Relaxed structures: P63/mmc Co(0001) on P63/mmc CuS(0001)

9 cells of Co(0001) on 4 of CuS(0001), with [1-210] along [11-20]; the film is strained by +1.5% and +1.5% in the plane and −1.7% along its normal. The learned potential PET-MAD placed the film on the substrate, for up to three pairs of terminations. DFT then relaxed up to 6 Å on each side of the interface, with the rest of the substrate held and the rest of the film rigid, and the same atoms of each slab alone.

The interface (Co54Cu24S24), relaxed in r2SCAN+rVV10:
102
Lattice="7.5099 0 0 -3.755 6.5038 0 0 0 38.4" pbc="T T F"
Cu -0.025 2.156 6.614
Cu 3.73 2.156 6.614
Cu -1.903 5.407 6.614
Cu 1.852 5.407 6.614
S 1.853 3.238 6.812
S 5.609 3.238 6.812
S -0.024 6.49 6.812
S 3.731 6.49 6.812
S 3.732 0.001 8.999
S 7.487 0.001 8.999
S 1.854 3.253 8.999
S 5.609 3.253 8.999
Cu 1.853 1.084 9.686
Cu 5.608 1.084 9.686
Cu -0.024 4.336 9.686
Cu 3.731 4.336 9.686
S 1.878 1.084 11.994
S 5.632 1.084 11.994
Cu 0 2.168 11.994
Cu 3.755 2.168 11.994
S 0 4.336 11.994
S 3.755 4.336 11.994
Cu -1.877 5.42 11.994
Cu 1.878 5.42 11.994
Cu 1.878 1.084 14.317
Cu 5.632 1.084 14.317
Cu 0 4.336 14.317
Cu 3.755 4.336 14.317
S 0 0 15.012
S 3.755 0 15.012
S -1.878 3.252 15.012
S 1.877 3.252 15.012
S 3.786 0.021 17.105
S -1.864 3.277 17.106
S 1.884 3.254 17.136
S -3.734 6.498 17.106
Cu -0.015 2.155 17.77
Cu 3.779 2.198 17.792
Cu 1.899 5.418 17.796
Cu -1.799 5.472 17.768
Cu 5.669 1.21 19.616
Cu -0.56 4.461 19.85
S -2.68 4.95 19.826
Cu 1.641 0.542 19.859
Cu 2.857 3.867 19.85
S 3.529 1.779 20.109
S 0.073 2.235 20.089
S 1.425 5.53 20.121
Co 0.172 0.852 22.031
Co -1.083 3.022 22.022
Co 1.431 3.027 21.973
Co -2.304 5.205 22.007
Co 5.174 0.846 22.068
Co 2.701 0.857 22.105
Co 3.927 3.009 22.052
Co 0.192 5.21 22.105
Co 2.666 5.194 22.06
Co 0.172 2.299 23.94
Co 1.426 0.128 23.971
Co 3.936 0.135 24
Co 6.442 0.133 23.968
Co 2.669 2.314 23.962
Co 5.187 2.305 23.963
Co -1.078 4.468 23.967
Co 1.436 4.451 23.965
Co 3.949 4.476 23.955
Co 0.17 0.86 26.009
Co 2.672 0.859 26.012
Co 5.18 0.857 26.015
Co -1.079 3.021 26.008
Co 1.418 3.021 26.015
Co 3.927 3.023 26.006
Co -2.331 5.193 26.017
Co 0.172 5.188 26.011
Co 2.674 5.192 26.006
Co 1.424 0.133 27.958
Co 3.927 0.133 27.958
Co 6.431 0.133 27.958
Co 0.172 2.3 27.958
Co 2.676 2.3 27.958
Co 5.179 2.3 27.958
Co -1.079 4.468 27.958
Co 1.424 4.468 27.958
Co 3.927 4.468 27.958
Co 0.172 0.855 29.926
Co 2.676 0.855 29.926
Co 5.179 0.855 29.926
Co -1.079 3.023 29.926
Co 1.424 3.023 29.926
Co 3.927 3.023 29.926
Co -2.331 5.191 29.926
Co 0.172 5.191 29.926
Co 2.676 5.191 29.926
Co 1.424 0.133 31.894
Co 3.927 0.133 31.894
Co 6.431 0.133 31.894
Co 0.172 2.3 31.894
Co 2.676 2.3 31.894
Co 5.179 2.3 31.894
Co -1.079 4.468 31.894
Co 1.424 4.468 31.894
Co 3.927 4.468 31.894

The strained slab of P63/mmc Co(0001) alone (Co54), relaxed in r2SCAN+rVV10:
54
Lattice="7.5099 0 0 -3.755 6.5038 0 0 0 23.04" pbc="T T F"
Co 0.164 0.852 6.609
Co 2.668 0.852 6.609
Co 5.171 0.852 6.609
Co -1.087 3.019 6.609
Co 1.416 3.019 6.609
Co 3.919 3.019 6.609
Co -2.339 5.187 6.609
Co 0.164 5.187 6.609
Co 2.668 5.187 6.609
Co 1.416 0.129 8.511
Co 3.919 0.129 8.511
Co 6.423 0.129 8.511
Co 0.164 2.297 8.511
Co 2.668 2.297 8.511
Co 5.171 2.297 8.511
Co -1.087 4.465 8.511
Co 1.416 4.465 8.511
Co 3.919 4.465 8.511
Co 0.167 0.85 10.557
Co 2.67 0.85 10.557
Co 5.173 0.85 10.557
Co -1.085 3.018 10.557
Co 1.418 3.018 10.557
Co 3.921 3.018 10.557
Co -2.337 5.186 10.557
Co 0.167 5.186 10.557
Co 2.67 5.186 10.557
Co 1.418 0.128 12.504
Co 3.921 0.128 12.504
Co 6.424 0.128 12.504
Co 0.166 2.296 12.504
Co 2.669 2.296 12.504
Co 5.173 2.296 12.504
Co -1.086 4.464 12.504
Co 1.418 4.464 12.504
Co 3.921 4.464 12.504
Co 0.166 0.851 14.472
Co 2.669 0.851 14.472
Co 5.173 0.851 14.472
Co -1.086 3.018 14.472
Co 1.418 3.018 14.472
Co 3.921 3.018 14.472
Co -2.337 5.186 14.472
Co 0.166 5.186 14.472
Co 2.669 5.186 14.472
Co 1.418 0.128 16.441
Co 3.921 0.128 16.441
Co 6.424 0.128 16.441
Co 0.166 2.296 16.441
Co 2.669 2.296 16.441
Co 5.173 2.296 16.441
Co -1.086 4.464 16.441
Co 1.418 4.464 16.441
Co 3.921 4.464 16.441

The interface (Co54Cu24S24), relaxed in r2SCAN+rVV10:
102
Lattice="7.5099 0 0 -3.755 6.5038 0 0 0 40.32" pbc="T T F"
S 1.871 1.079 7.181
S 5.627 1.079 7.181
Cu -0.006 2.163 7.167
Cu 3.749 2.163 7.167
S -0.006 4.331 7.181
S 3.749 4.331 7.181
Cu -1.883 5.415 7.167
Cu 1.872 5.415 7.167
Cu 1.881 1.081 9.457
Cu 5.636 1.081 9.457
Cu 0.003 4.333 9.457
Cu 3.758 4.333 9.457
S -1.876 3.248 10.198
S 1.879 3.248 10.198
S -3.753 6.5 10.198
S 0.002 6.5 10.198
S 0 0 12.295
S 3.755 0 12.295
S -1.878 3.252 12.295
S 1.877 3.252 12.295
Cu 0 2.168 12.99
Cu 3.755 2.168 12.99
Cu -1.877 5.42 12.99
Cu 1.878 5.42 12.99
Cu 1.878 1.084 15.313
Cu 5.632 1.084 15.313
S 0 2.168 15.313
S 3.755 2.168 15.313
Cu 0 4.336 15.313
Cu 3.755 4.336 15.313
S -1.877 5.42 15.313
S 1.878 5.42 15.313
Cu 0.004 2.022 17.674
Cu 3.76 2.128 17.661
Cu -1.965 5.434 17.674
Cu 1.974 5.434 17.675
S -1.86 3.225 18.247
S 1.865 3.223 18.248
S 0.002 6.448 18.248
S 3.759 6.467 18.502
S 1.825 3.243 20.383
S -1.826 3.25 20.382
S 0.001 6.406 20.383
Cu 2.176 1.216 21.238
Cu 5.314 1.234 21.248
Cu 3.754 3.958 21.237
Cu 0.002 4.298 21.243
S 3.749 6.467 21.691
Co 3.75 0.698 23.309
Co -0.005 2.842 23.325
Co 2.511 2.845 23.307
Co 4.989 2.846 23.31
Co -1.265 5.025 23.326
Co 1.256 5.024 23.327
Co 1.266 0.695 23.412
Co 6.233 0.696 23.414
Co 3.75 4.999 23.414
Co 3.75 2.129 25.237
Co -0.004 4.297 25.233
Co 1.248 2.143 25.275
Co 6.253 2.144 25.274
Co 2.488 4.289 25.276
Co 5.014 4.289 25.275
Co -1.243 6.459 25.275
Co 1.233 6.458 25.275
Co 3.75 6.465 25.318
Co 1.251 0.685 27.32
Co 3.751 0.689 27.318
Co 6.251 0.685 27.321
Co 2.504 2.849 27.318
Co 4.997 2.849 27.318
Co -0.004 2.852 27.313
Co -1.254 5.018 27.314
Co 1.246 5.019 27.313
Co 3.751 5.016 27.32
Co 1.247 2.129 29.266
Co 3.751 2.129 29.266
Co 6.254 2.129 29.266
Co -0.004 4.296 29.266
Co 2.499 4.296 29.266
Co 5.002 4.296 29.266
Co -1.256 6.464 29.266
Co 1.247 6.464 29.266
Co 3.751 6.464 29.266
Co 1.247 0.683 31.235
Co 3.751 0.683 31.235
Co 6.254 0.683 31.235
Co -0.004 2.851 31.235
Co 2.499 2.851 31.235
Co 5.002 2.851 31.235
Co -1.256 5.019 31.235
Co 1.247 5.019 31.235
Co 3.751 5.019 31.235
Co 1.247 2.129 33.203
Co 3.751 2.129 33.203
Co 6.254 2.129 33.203
Co -0.004 4.296 33.203
Co 2.499 4.296 33.203
Co 5.002 4.296 33.203
Co -1.256 6.464 33.203
Co 1.247 6.464 33.203
Co 3.751 6.464 33.203
